Relaxed structures: amorphous SiO2/HfO2 with an oxide layer of 50% Al and 50% Th

Each slab has the added oxide between SiO2 below and HfO2 above. Learned potentials melted, quenched and relaxed it. DFT then relaxed only its middle, for up to 12 steps.

A slab (Al4Hf24O110Si24Th4), relaxed in r2SCAN:
166
Lattice="10.5 0 0 0 10.5 0 0 0 29" pbc="T T F"
O 5.003 0.852 5.243
O 7.592 0.254 5.253
O 8.409 8.034 5.258
O 2.281 0.068 5.529
O 10.147 10.115 5.479
O 7.334 5.437 5.63
O 4.732 4.597 5.693
O 6.743 2.852 5.798
Si 8.635 9.6 5.78
Si 6.46 1.243 5.913
Si 3.574 0.929 6.041
O 3.147 2.494 5.996
O 2.041 4.934 5.966
O 9.927 5.965 6.063
Si 8.407 6.592 6.089
Si 6.264 4.363 6.248
Si 3.355 4.049 6.381
Si 0.918 10.482 6.427
Si 0.693 5.272 6.834
O 0.814 1.424 7.15
O 8.428 9.501 7.39
O 3.861 0.274 7.517
O 6.341 0.931 7.506
O 0.218 3.897 7.499
O 7.872 6.981 7.581
O 0.94 9.397 7.631
O 5.873 8.886 7.697
O 6.105 4.55 7.88
O 3.555 4.084 8.007
O 1.153 6.205 8.062
Si 7.405 8.448 8.085
Si 0.314 2.493 8.24
Si 5.293 10.36 8.158
O 9.287 2.164 8.633
Si 4.897 4.13 8.921
Si 1.032 9.316 9.243
O 1.175 2.7 9.6
Si 1.226 6.423 9.64
O 7.635 8.381 9.687
O 5.066 2.805 9.794
O 1.71 7.946 9.766
O 10.047 9.383 9.818
O 5.216 10.41 9.752
O 1.942 0.002 9.871
O 5.066 5.402 9.948
Si 8.647 1.741 10.072
O 2.388 5.45 10.225
O 7.964 0.305 10.255
O 7.589 2.873 10.479
O 10.432 6.108 10.632
Si 8.616 9.328 10.562
Si 0.736 2.502 11.146
Si 6.089 2.807 11.074
O 9.838 1.692 11.184
Si 5.255 0.004 11.372
Si 2.218 0.088 11.478
Si 5.582 5.652 11.477
Si 2.846 5.46 11.751
O 5.779 1.467 11.878
O 0.469 3.869 11.938
O 6.749 6.608 11.916
O 3.733 10.361 11.885
O 1.773 1.594 11.973
O 5.916 4.124 11.981
Si 0.137 5.444 12.125
O 4.164 6.306 12.132
O 8.841 8.964 12.129
O 6.105 9.4 12.113
O 1.278 9.542 12.224
O 3.148 3.962 12.286
O 1.601 6.106 12.631
O 9.542 5.535 13.273
Th 6.967 8.077 13.593
Si 3.495 3.772 13.865
Th 10.392 9.818 13.859
O 3.543 2.217 14.247
O 4.73 4.717 14.282
O 4.954 7.817 14.522
Al 8.714 4.762 14.63
O 9.685 1.524 14.68
O 2.26 4.397 14.765
O 8.36 9.717 14.84
O 7.414 5.958 14.88
Th 3.169 6.827 14.918
O 7.589 3.352 14.998
O 1.57 8.424 14.971
O 1.504 0.455 15.116
O 6.175 0.872 15.093
Al 4.646 1.553 15.409
Th 1.061 2.535 15.555
Hf 7.962 1.135 15.706
Hf 6.149 4.615 15.748
O 9.897 4.283 15.93
Al 2.271 9.667 16.137
O 3.735 0.385 16.425
O 4.902 2.956 16.548
O 4.49 5.743 16.701
O 3.284 8.337 16.91
O 10.434 2.027 17.547
O 7.255 4.966 17.452
O 1.097 9.867 17.51
O 7.81 2.282 17.567
O 8.609 10.115 17.579
O 2.544 2.57 17.748
Hf 9.124 3.97 17.806
Al 10.149 0.329 18.024
O 2.361 5.802 18.138
Hf 4.182 1.142 18.237
Hf 3.862 4.261 18.178
Hf 4.272 7.241 18.233
O 6.166 7.882 18.371
O 9.44 5.831 18.522
O 5.891 0.29 18.75
O 5.038 2.76 19.086
Hf 7.406 9.411 19.102
O 5.16 5.549 19.159
Hf 7.208 6.009 19.224
O 0.105 3.854 19.341
Hf 6.944 2.195 19.39
Hf 1.357 2.34 19.427
Hf 0.834 5.829 19.442
Hf 1.637 9.249 19.428
O 0.381 0.489 19.634
O 0.47 7.752 19.581
O 2.987 0.594 19.717
O 7.894 4.011 19.778
O 3.224 7.958 19.793
O 8.149 0.658 19.935
O 2.732 3.967 19.898
O 8.148 7.702 19.907
O 1.706 2.371 21.496
O 6.955 2.374 21.507
O 1.703 5.875 21.5
O 6.95 5.877 21.513
O 1.702 9.366 21.496
O 6.949 9.37 21.509
O 4.235 2.37 21.697
O 9.482 2.372 21.701
O 4.233 5.871 21.694
O 9.479 5.872 21.701
O 4.23 9.368 21.703
O 9.478 9.368 21.705
Hf 3.121 0.619 21.98
Hf 8.37 0.62 21.991
Hf 3.119 4.12 21.979
Hf 8.367 4.121 21.994
Hf 3.116 7.618 21.982
Hf 8.363 7.62 21.996
Hf 0.459 2.368 23.085
Hf 5.704 2.369 23.091
Hf 0.454 5.869 23.087
Hf 5.699 5.869 23.094
Hf 0.458 9.366 23.086
Hf 5.703 9.368 23.094
O 1.752 0.617 23.45
O 4.557 0.621 23.513
O 6.999 0.622 23.462
O 9.812 0.62 23.514
O 1.753 4.116 23.453
O 4.556 4.122 23.511
O 6.999 4.117 23.468
O 9.811 4.122 23.515
O 1.752 7.622 23.46
O 4.556 7.616 23.513
O 6.999 7.624 23.474
O 9.81 7.617 23.518

A slab (Al4Hf24O110Si24Th4), relaxed in r2SCAN:
166
Lattice="10.5 0 0 0 10.5 0 0 0 29" pbc="T T F"
O 1.678 7.81 5.09
O 2.26 10.498 5.323
O 1.025 2.388 5.533
O 1.518 5.007 5.588
O 9.948 6.637 5.555
O 4.038 8.484 5.742
Si 2.509 8.99 5.848
O 7.526 5.428 5.861
Si 1.042 6.544 5.872
Si 2.102 1.363 6.198
O 3.497 2.172 6.188
O 5.216 6.1 6.223
O 5.687 0.768 6.348
O 5.747 3.474 6.263
Si 0.705 3.779 6.308
O 9.637 4.157 6.281
Si 9.001 5.64 6.41
Si 6.244 4.941 6.709
Si 4.978 2.168 6.803
Si 4.938 7.596 6.751
O 6.199 8.6 7.023
O 2.074 9.091 7.401
O 1.365 6.654 7.471
Si 6.011 10.142 7.489
O 1.629 1.094 7.747
O 0.963 3.523 7.91
O 8.922 6.267 7.902
O 4.189 7.248 8.119
O 7.383 0.137 8.157
O 9.574 1.588 8.206
O 6.573 4.87 8.316
O 4.911 2.234 8.446
Si 1.471 7.997 8.396
O 4.709 10.22 8.515
Si 0.591 2.062 8.55
O 10.448 8.305 8.823
Si 8.236 1.189 9.025
Si 9.37 7.153 9.163
O 7.393 2.518 9.401
Si 4.525 0.998 9.508
Si 6.725 3.972 9.661
Si 3.957 7.424 9.729
O 2.337 7.645 9.726
O 8.129 7.983 9.844
O 0.812 2.261 10.117
O 3.088 1.082 10.22
O 8.739 0.411 10.343
O 9.948 6.181 10.343
O 7.827 4.761 10.54
O 4.651 6.204 10.537
O 4.578 8.701 10.453
O 5.411 3.832 10.645
O 5.534 0.622 10.756
Si 1.766 1.386 11.12
O 0.815 0.065 11.345
Si 8.918 5.537 11.431
Si 8.082 8.35 11.415
Si 5.273 9.667 11.521
Si 9.716 0.26 11.645
Si 5.028 5.112 11.705
O 6.71 8.995 11.889
O 8.301 6.902 12.201
O 9.236 9.245 12.15
O 1.992 2.185 12.474
O 9.42 1.494 12.607
O 9.486 4.576 12.554
O 6.264 4.963 12.713
O 3.725 5.286 12.691
O 4.407 9.701 12.848
Th 7.28 2.87 13.196
O 6.011 1.203 13.754
Th 0.538 3.295 13.821
Si 3.316 5.681 14.228
Al 4.823 0.066 14.288
O 1.891 5.026 14.472
O 0.509 8.208 14.472
Th 8.922 7.652 14.625
O 8.989 2.829 14.703
O 3.349 7.318 14.703
O 3.124 0.125 14.981
O 6.57 3.35 15.211
O 4.568 5.322 15.259
Hf 2.075 8.919 15.42
O 8.818 5.775 15.53
O 5.541 9.517 15.618
O 1.04 2.409 15.778
O 8.183 9.874 16.038
Al 5.188 3.884 16.132
O 3.99 2.636 16.188
O 6.738 7.173 16.345
Hf 4.755 7.257 16.32
Hf 2.531 1.436 16.457
O 0.925 10.027 16.568
Th 8.199 2.691 16.73
Si 6.693 9.956 16.685
O 9.458 7.906 16.822
Al 9.734 9.71 17.129
O 3.304 8.737 17.186
O 6.458 0.997 17.252
Hf 8.384 6.321 17.466
O 6.237 4.186 17.569
O 3.886 6.153 17.622
O 9.472 0.953 17.731
O 9.242 4.384 17.8
O 6.501 9.275 18.201
O 2.893 0.92 18.436
O 2.83 3.951 18.67
O 9.931 9.294 18.879
O 6.894 6.536 19.012
O 9.725 6.482 19.119
O 7.624 2.483 19.206
Hf 2.991 9.363 19.212
Hf 6.361 0.939 19.332
Hf 3.066 5.922 19.369
O 1.769 7.713 19.419
Hf 9.991 0.722 19.626
O 0.575 2.496 19.624
Hf 6.382 4.16 19.555
Hf 10.04 4.376 19.637
Al 0.052 7.885 19.645
O 5.005 2.414 19.741
O 4.285 7.723 19.677
Hf 2.873 2.479 19.782
Hf 6.148 8.121 19.815
O 4.815 10.167 20.118
O 8.065 0.064 20.222
O 1.321 10.359 20.205
O 8.188 4.757 20.309
O 4.712 5.119 20.254
O 1.262 5.193 20.252
O 2.964 3.651 21.823
O 6.467 3.651 21.825
O 9.967 3.653 21.827
O 2.966 8.901 21.812
O 6.463 8.904 21.813
O 9.967 8.906 21.811
O 2.965 0.927 22.007
O 6.466 0.928 22.011
O 9.966 0.932 22.008
O 2.966 6.175 22.018
O 6.467 6.176 22.016
O 9.966 6.178 22.007
Hf 1.215 5.061 22.307
Hf 4.716 5.061 22.308
Hf 8.217 5.06 22.309
Hf 1.215 10.313 22.294
Hf 4.714 10.311 22.293
Hf 8.216 10.314 22.293
Hf 2.966 2.393 23.403
Hf 6.466 2.393 23.405
Hf 9.966 2.394 23.407
Hf 2.966 7.65 23.399
Hf 9.967 7.648 23.394
Hf 6.467 7.65 23.399
O 1.216 1.244 23.825
O 4.714 1.245 23.823
O 8.216 1.244 23.827
O 1.217 3.687 23.779
O 4.715 3.687 23.778
O 8.215 3.686 23.781
O 1.211 6.499 23.829
O 4.716 6.5 23.832
O 8.22 6.501 23.829
O 1.215 8.939 23.765
O 4.714 8.94 23.766
O 8.212 8.939 23.762

A slab (Al4Hf24O110Si24Th4), relaxed in r2SCAN:
166
Lattice="10.5 0 0 0 10.5 0 0 0 29" pbc="T T F"
O 5.72 2.302 5.225
O 0.426 2.668 5.16
O 3.056 2.138 5.282
O 8.345 2.953 5.312
O 6.562 4.777 5.791
Si 6.883 3.196 5.92
Si 9.728 3.36 6.021
Si 4.426 1.811 6.073
Si 1.737 2.535 6.116
O 10.031 4.957 6.146
O 4.343 6.039 6.115
O 3.531 8.483 6.193
O 1.696 6.511 6.294
O 4.562 0.267 6.449
Si 3.181 6.99 6.695
Si 5.746 5.693 6.84
O 1.871 3.975 6.884
Si 0.891 5.282 6.986
O 1.403 1.349 7.192
O 6.633 6.939 7.328
Si 4.098 9.515 7.316
O 4.299 2.592 7.496
O 6.863 2.815 7.515
O 9.836 2.84 7.575
O 9.449 0.381 8.05
Si 0.095 1.511 8.147
O 5.412 4.876 8.201
O 5.341 8.984 8.205
Si 5.512 3.273 8.315
O 3.284 7.019 8.33
O 7.892 8.933 8.377
O 0.522 5.616 8.524
Si 6.588 8.017 8.532
O 2.936 9.624 8.468
Si 8.642 10.098 9.202
Si 2.738 8.235 9.29
O 1.139 8.172 9.374
O 0.505 1.843 9.693
O 5.424 2.596 9.75
O 6.396 7.143 9.864
Si 10.485 5.671 10.034
O 7.542 0.366 10.105
O 9.697 9.63 10.334
O 9.345 4.55 10.354
O 9.808 7.047 10.629
Si 0.18 8.423 10.634
O 3.292 8.215 10.825
O 2.606 1.012 10.852
O 1.34 5.594 10.935
O 5.16 10.366 10.899
Si 1.203 1.829 11.175
Si 5.601 3.088 11.258
O 4.958 4.555 11.326
Si 6.722 10.237 11.362
O 7.192 3.3 11.482
Si 6.667 7.195 11.451
Si 8.307 4.463 11.623
Si 3.967 0.673 11.652
O 1.859 3.248 11.738
O 7.191 8.7 11.666
O 7.662 5.964 11.873
O 1.05 8.714 11.981
O 4.722 2.051 12.189
Si 1.806 4.755 12.218
O 0.194 1.436 12.347
O 5.328 6.928 12.327
Si 2.675 8.697 12.279
O 6.945 0.498 12.741
Si 4.807 5.437 12.671
O 3.405 10.093 12.751
O 3.185 5.373 12.902
O 9.133 4.168 12.957
O 0.982 5.22 13.547
O 2.922 7.788 13.583
O 5.524 4.768 13.919
Th 9.669 2.245 14.316
Th 9.351 6.154 14.404
Al 2.133 6.367 14.354
O 7.786 7.548 14.538
Hf 6.718 0.433 14.712
O 7.386 2.44 14.683
O 0.838 7.37 15.088
O 8.577 0.127 15.331
O 5.844 9.123 15.399
O 2.926 0.085 15.7
O 0.715 1.764 15.696
O 9.6 4.282 15.71
Th 5.675 3.546 15.768
O 3.099 6.132 15.81
O 5.366 1.34 15.9
Th 3.6 8.619 15.945
Al 6.959 7.832 16.034
O 3.291 3.418 16.179
O 9.353 6.735 16.582
Hf 2.418 1.677 16.68
O 6.28 6.326 16.671
Al 0.428 7.665 16.813
Al 8.706 10.153 17.009
O 10.19 9.321 17.326
Hf 2.704 5.053 17.505
O 1.913 8.524 17.539
O 7.525 8.849 17.495
Hf 9.755 4.969 17.638
O 0.962 6.128 17.693
O 7.756 0.936 17.823
O 1.056 3.643 17.765
O 7.819 3.85 17.838
O 4.896 4.246 17.936
O 4.681 9.098 17.882
Hf 5.891 0.212 18.331
O 4.212 1.441 18.261
O 1.588 1.018 18.497
Hf 6.569 5.465 18.485
O 3.583 6.428 18.689
O 8.47 6.28 18.886
Hf 1.003 9.66 18.969
Hf 8.081 2.489 19.43
Hf 0.832 2.689 19.516
Hf 4.636 2.937 19.514
Hf 4.323 7.991 19.51
Hf 7.965 8.101 19.495
O 9.75 1.435 19.551
O 6.153 7.005 19.642
O 6.251 1.612 19.756
O 2.752 3.708 19.833
O 9.741 3.997 19.765
O 9.707 9.124 19.915
O 6.289 9.464 19.916
O 6.321 4.104 20.035
O 2.745 9.277 19.988
O 0.994 2.837 21.615
O 4.497 2.837 21.612
O 8.004 2.835 21.616
O 0.994 8.088 21.605
O 4.495 8.089 21.605
O 7.999 8.084 21.607
O 0.994 0.115 21.799
O 4.498 0.115 21.801
O 7.997 0.112 21.797
O 0.992 5.362 21.807
O 4.494 5.361 21.808
O 7.997 5.361 21.808
Hf 2.742 4.247 22.098
Hf 6.245 4.249 22.099
Hf 9.744 4.244 22.102
Hf 2.744 9.501 22.085
Hf 6.246 9.498 22.089
Hf 9.745 9.494 22.085
Hf 0.994 1.58 23.195
Hf 4.497 1.584 23.194
Hf 7.998 1.577 23.194
Hf 0.993 6.836 23.191
Hf 4.492 6.837 23.192
Hf 7.995 6.834 23.194
O 2.745 0.433 23.614
O 6.249 0.433 23.617
O 9.743 0.428 23.615
O 2.747 2.874 23.569
O 6.244 2.875 23.569
O 9.746 2.872 23.577
O 2.742 5.687 23.622
O 6.244 5.689 23.621
O 9.742 5.685 23.625
O 2.741 8.128 23.558
O 6.241 8.129 23.564
O 9.745 8.127 23.563

A slab (Al4Hf24O110Si24Th4), relaxed in r2SCAN:
166
Lattice="10.5 0 0 0 10.5 0 0 0 29" pbc="T T F"
O 8.34 2.939 5.089
O 9.342 5.638 5.328
O 2.795 9.296 5.519
O 4.373 0.968 5.677
O 0.444 3.66 5.687
O 0.24 7.899 5.653
Si 9.357 4.074 5.775
O 2.63 5.498 5.793
O 7.881 7.636 6.049
O 5.598 9.187 6.099
O 5.832 3.13 6.217
Si 9.432 7.019 6.196
Si 4.148 9.952 6.224
O 2.979 3.093 6.294
Si 1.805 4.212 6.419
O 5.072 6.774 6.387
Si 1.552 8.604 6.392
Si 4.413 2.364 6.525
Si 7.42 2.819 6.497
Si 6.339 7.835 6.663
Si 3.541 6.37 6.842
O 8.438 3.956 7.173
O 2.469 7.542 7.256
O 0.802 9.751 7.255
O 7.462 1.465 7.43
O 9.897 6.681 7.736
O 3.784 10.035 7.817
O 1.189 4.68 7.876
O 4.423 2.023 8.114
O 3.766 5.393 8.116
O 6.7 7.83 8.241
Si 0.62 0.262 8.495
O 9.77 1.144 8.481
O 1.883 1.278 8.495
Si 3.447 0.871 8.678
Si 0.252 5.694 8.737
Si 8.202 1.289 8.885
O 7.57 5.495 9.063
O 9.876 4.556 9.508
Si 6.793 6.823 9.488
O 7.968 2.701 9.638
O 7.697 0 9.751
Si 8.338 4.288 9.848
Si 3.919 5.764 9.776
O 1.003 9.789 9.76
O 0.711 6.605 9.957
O 5.42 6.248 10.069
O 3.831 0.961 10.208
O 3.098 7.119 10.225
O 7.411 7.826 10.631
O 5.431 9.468 10.755
O 3.535 4.636 10.919
Si 7.061 9.45 10.856
Si 1.74 7.008 11.108
Si 1.434 9.895 11.316
Si 4.381 0.047 11.395
O 7.943 4.519 11.394
O 0.528 0.55 11.886
O 1.113 8.349 11.86
O 2.973 9.878 11.853
O 2.029 6.065 12.386
O 7.532 9.687 12.369
O 5.156 0.868 12.511
O 9.378 7.206 12.535
O 10.432 3.626 12.587
Si 3.193 4.883 12.569
Al 8.707 3.655 12.69
O 8.501 1.885 13.021
Al 10.08 1.043 13.207
Th 7.477 6.898 13.297
O 4.523 5.213 13.419
O 2.366 3.769 13.472
Si 0.807 3.513 13.932
O 8.101 4.777 13.9
Hf 0.073 8.045 13.881
Th 6.71 0.711 14.033
O 10.141 9.991 14.207
O 0.579 1.922 14.407
O 6.694 8.782 14.794
O 1.689 7.573 14.864
O 9.182 7.201 15.029
O 5.405 2.343 15.051
O 0.118 4.374 15.129
O 4.359 7.52 15.194
O 4.667 10.251 15.185
Si 5.255 8.811 15.622
Th 5.202 4.7 15.71
O 6.978 6.224 15.673
Hf 8.853 5.079 15.823
O 8.61 1.147 15.886
Si 2.866 7.178 15.894
Hf 0.107 0.566 16.093
O 2.9 5.618 16.293
O 7.489 3.721 16.381
O 2.205 0.888 16.511
Hf 4.29 1.348 16.483
Al 7.678 2.091 17.056
O 3.948 3.243 17.119
Th 7.998 8.06 17.086
O 2.861 8.247 17.111
O 10.031 9.408 17.135
O 5.711 8.863 17.173
O 6.168 1.155 17.384
O 9.376 6.18 17.509
O 4.883 5.67 17.802
O 0.152 1.359 17.908
O 3.881 0.194 18.337
Al 2.149 0.907 18.33
O 0.921 4.529 18.314
Hf 3 4.569 18.373
O 8.401 2.585 18.588
O 7.841 9.906 18.68
O 7.145 7.223 18.857
Hf 2.792 8.475 19.029
Hf 5.819 10.103 18.952
O 2.128 2.486 19.128
O 1.911 6.732 19.135
O 1.47 9.966 19.144
Hf 10.447 6.172 19.217
Hf 9.845 9.979 19.179
Hf 0.141 2.875 19.33
Hf 5.65 6.182 19.551
O 6.675 4.554 19.913
O 9.917 8.087 19.877
O 4.661 8.268 19.858
O 4.026 4.798 20.046
O 5.833 1.209 20.095
Hf 7.122 2.741 20.101
O 9.797 1.189 20.228
O 9.739 4.553 20.159
O 3.024 2.886 21.77
O 8.275 2.885 21.76
O 3.025 6.385 21.771
O 8.276 6.385 21.76
O 3.024 9.887 21.77
O 8.275 9.886 21.76
O 0.303 2.882 21.96
O 5.55 2.881 21.965
O 0.303 6.383 21.958
O 5.55 6.38 21.963
O 0.301 9.881 21.961
O 5.55 9.881 21.965
Hf 9.689 1.132 22.245
Hf 9.689 4.632 22.244
Hf 9.69 8.131 22.244
Hf 4.437 1.132 22.257
Hf 4.437 4.631 22.256
Hf 4.438 8.131 22.255
Hf 7.026 2.88 23.347
Hf 7.026 6.38 23.346
Hf 7.026 9.88 23.347
Hf 1.772 2.881 23.353
Hf 1.771 6.381 23.352
Hf 1.772 9.88 23.353
O 3.066 1.135 23.729
O 8.319 1.134 23.717
O 3.066 4.631 23.728
O 8.319 4.633 23.715
O 3.067 8.133 23.727
O 8.318 8.133 23.714
O 0.625 1.131 23.773
O 5.879 1.13 23.778
O 0.625 4.632 23.774
O 5.879 4.631 23.778
O 0.625 8.13 23.775
O 5.878 8.13 23.778

A slab (Al4Hf24O110Si24Th4), relaxed in r2SCAN:
166
Lattice="10.5 0 0 0 10.5 0 0 0 29" pbc="T T F"
O 6.88 1.986 5.348
O 9.453 3.037 5.338
O 0.9 5.006 5.442
O 8.8 5.603 5.563
O 7.811 8.13 5.583
O 8.746 0.333 5.721
O 3.539 5.602 5.739
O 6.226 5.941 5.842
Si 8.409 1.913 5.924
O 4.389 0.881 6.001
O 4.967 3.49 6.047
Si 9.922 4.499 5.958
O 1.839 7.519 5.952
Si 2.026 5.938 6.205
Si 7.684 6.596 6.185
Si 5.539 1.998 6.271
O 10.185 8.838 6.271
Si 8.664 9.329 6.332
O 2.057 10.131 6.253
Si 4.941 5.082 6.358
Si 1.22 8.806 6.695
Si 3.386 0.126 7.042
O 8.416 2.32 7.495
O 10.035 4.465 7.587
O 3.985 9.291 7.728
O 5.978 1.661 7.817
O 1.813 5.718 7.806
O 7.998 6.759 7.799
O 8.048 9.364 7.852
O 4.933 5.23 7.961
O 3.024 1.074 8.286
O 1.264 8.725 8.316
O 1.68 3.224 8.384
Si 0.859 4.606 8.501
O 5.887 7.891 8.51
Si 7.259 2.281 8.611
Si 7.469 8.053 8.651
Si 4.512 8.521 9.029
Si 2.708 2.335 9.221
O 6.682 3.679 9.199
Si 5.178 4.325 9.279
O 4.057 3.175 9.483
O 9.721 10.026 9.619
Si 0.522 9.015 9.719
O 3.615 7.44 9.804
O 8.158 1.75 9.874
O 0.407 4.754 10.009
O 5.066 9.671 10.144
O 7.904 7.952 10.17
O 10.496 7.611 10.287
O 5.105 5.315 10.522
Si 8.829 0.45 10.595
O 2.017 1.853 10.636
O 1.461 9.803 10.788
Si 4.093 6.465 11.053
Si 9.101 7.342 11.083
O 7.5 10.324 11.28
O 8.79 5.841 11.439
Si 5.839 10.437 11.351
Si 1.239 0.733 11.539
O 10.051 1.101 11.554
O 5.388 1.48 11.557
Th 9.656 3.856 11.595
O 2.756 5.775 11.657
O 4.917 7.258 12.133
O 9.188 8.243 12.43
O 1.103 3.97 12.726
O 5.374 9.88 12.837
Si 2.434 4.828 12.932
O 1.7 0.708 13.071
O 8.523 3.938 13.397
O 3.815 4.008 13.363
Al 5.46 8.217 13.424
Th 4.525 1.647 13.615
Si 8.609 7.999 13.937
O 7.03 7.785 13.995
O 2.235 5.757 14.297
O 9.334 6.637 14.558
Al 8.456 5.016 14.743
O 4.249 7.997 14.666
O 9.14 9.27 14.756
O 6.243 1.633 14.917
Th 0.336 0.024 15.074
O 1.463 8.264 15.138
Si 3.047 8.619 15.505
O 2.973 10.281 15.547
O 3.849 2.731 15.56
O 9.991 4.548 15.627
Th 4.2 4.934 15.606
O 6.944 5.086 15.662
Hf 0.745 6.229 15.675
O 9.148 1.64 15.889
O 1.25 1.939 15.953
Al 10.314 2.936 16.275
Hf 7.204 1.403 16.645
O 2.086 5.058 16.731
Hf 3.033 1.484 16.913
O 7.298 9.934 16.86
O 3.191 7.937 16.982
O 5.183 4.084 17.433
O 4.975 0.863 17.459
O 8.303 6.762 17.523
O 0.502 7.077 17.539
O 0.258 10.025 17.452
O 7.749 3.207 17.644
Hf 7.042 5.105 17.744
O 5.663 6.825 17.652
O 0.129 3.472 17.919
Hf 7.114 8.35 17.915
Hf 1.724 8.753 18.186
O 2.671 0.124 18.426
O 2.772 2.909 18.392
Al 1.687 4.448 18.418
O 8.301 1.187 18.838
Hf 9.689 6.729 19.143
Hf 9.219 3.05 19.247
Hf 4.503 3.525 19.243
O 3.209 5.271 19.15
Hf 4.381 6.863 19.242
Hf 4.497 10.387 19.226
Hf 9.71 10.386 19.215
O 8.504 5.022 19.306
O 8.543 8.609 19.263
O 3.248 8.475 19.525
O 5.787 8.76 19.497
O 5.768 5.152 19.71
O 0.62 5.256 19.671
O 0.494 8.573 19.745
O 0.198 1.586 19.773
O 5.347 1.698 19.789
O 9.753 3.382 21.35
O 9.752 6.885 21.35
O 4.504 3.386 21.358
O 4.504 6.887 21.357
O 4.505 10.389 21.357
O 9.754 10.386 21.354
O 1.784 3.388 21.545
O 1.783 6.886 21.55
O 1.785 10.385 21.548
O 7.033 3.389 21.551
O 7.033 6.89 21.557
O 7.035 10.391 21.552
Hf 0.67 1.636 21.831
Hf 5.919 1.639 21.841
Hf 0.671 5.135 21.832
Hf 5.921 5.139 21.842
Hf 0.671 8.636 21.833
Hf 5.922 8.64 21.84
Hf 3.255 3.386 22.941
Hf 8.509 3.386 22.938
Hf 3.258 6.885 22.942
Hf 8.511 6.887 22.941
Hf 3.257 10.386 22.94
Hf 8.508 10.389 22.94
O 4.555 1.636 23.317
O 9.807 1.637 23.31
O 4.556 5.138 23.316
O 9.807 5.134 23.307
O 4.555 8.636 23.313
O 9.807 8.632 23.309
O 2.112 1.639 23.357
O 7.364 1.64 23.365
O 2.112 5.136 23.362
O 7.366 5.137 23.368
O 2.113 8.637 23.363
O 7.365 8.643 23.367
